Relaxed crystal structures

MnSnAs2 (I-42d), relaxed in r2SCAN:
{"group": "I-42d", "cell": {"a": 5.983, "c": 11.782}, "sites": [["Mn", "4a", 0, 0, 0], ["Sn", "4b", 0, 0, 0.5], ["As", "8d", 0.237, 0.25, 0.125]]}

Mn2SnSe2S2 (Cmmm), relaxed in r2SCAN:
{"group": "Cmmm", "cell": {"a": 7.345, "b": 10.946, "c": 3.723}, "sites": [["Sn", "2a", 0, 0, 0], ["Mn", "4f", 0.25, 0.25, 0.5], ["S", "4i", 0, 0.2365, 0], ["Se", "4h", 0.2604, 0, 0.5]]}

Mn2SnSeS3 (Amm2), relaxed in r2SCAN:
{"group": "Amm2", "cell": {"a": 3.697, "b": 10.694, "c": 7.336}, "sites": [["Sn", "2a", 0, 0, 0], ["Mn", "4e", 0.5, 0.2579, 0.2381], ["S", "4d", 0, 0.2398, -0.0095], ["Se", "2b", 0.5, 0, 0.26], ["S", "2b", 0.5, 0, 0.7546]]}

MnSnS3 (R3c), relaxed in r2SCAN:
{"group": "R3c", "cell": {"a": 6.438, "c": 17.358}, "sites": [["Mn", "6a", 0, 0, 0.286], ["Sn", "6a", 0, 0, -0.0088], ["S", "18b", 0.0275, 0.3679, 0.0525]]}

MnSnAs2 (Pna21), relaxed in PBEsol:
{"group": "Pna2_1", "cell": {"a": 7.092, "b": 8.24, "c": 6.862}, "sites": [["Mn", "4a", 0.0897, 0.6268, 0], ["Sn", "4a", 0.0851, 0.1248, -0.0086], ["As", "4a", 0.0888, 0.1401, 0.377], ["As", "4a", 0.069, 0.608, 0.3532]]}

Mn2SnSe3S (Amm2), relaxed in r2SCAN:
{"group": "Amm2", "cell": {"a": 3.775, "b": 7.517, "c": 10.946}, "sites": [["Sn", "2a", 0, 0, 0], ["Mn", "4e", 0.5, 0.2374, 0.2539], ["S", "2a", 0, 0, 0.2388], ["Se", "2a", 0, 0, 0.7557], ["Se", "4e", 0.5, 0.2544, 0.0035]]}

Mn2SnS4 (I-42m), relaxed in PBEsol:
{"group": "I-42m", "cell": {"a": 5.275, "c": 10.946}, "sites": [["Mn", "4d", 0, 0.5, 0.25], ["Sn", "2a", 0, 0, 0], ["S", "8i", 0.2691, 0.2691, 0.125]]}

Mn2SnSeS3 (Amm2), relaxed in HSE06:
{"group": "Amm2", "cell": {"a": 3.705, "b": 10.756, "c": 7.397}, "sites": [["Sn", "2a", 0, 0, 0], ["Mn", "4e", 0.5, 0.2579, 0.2372], ["S", "4d", 0, 0.2374, -0.0101], ["Se", "2b", 0.5, 0, 0.2561], ["S", "2b", 0.5, 0, 0.7585]]}
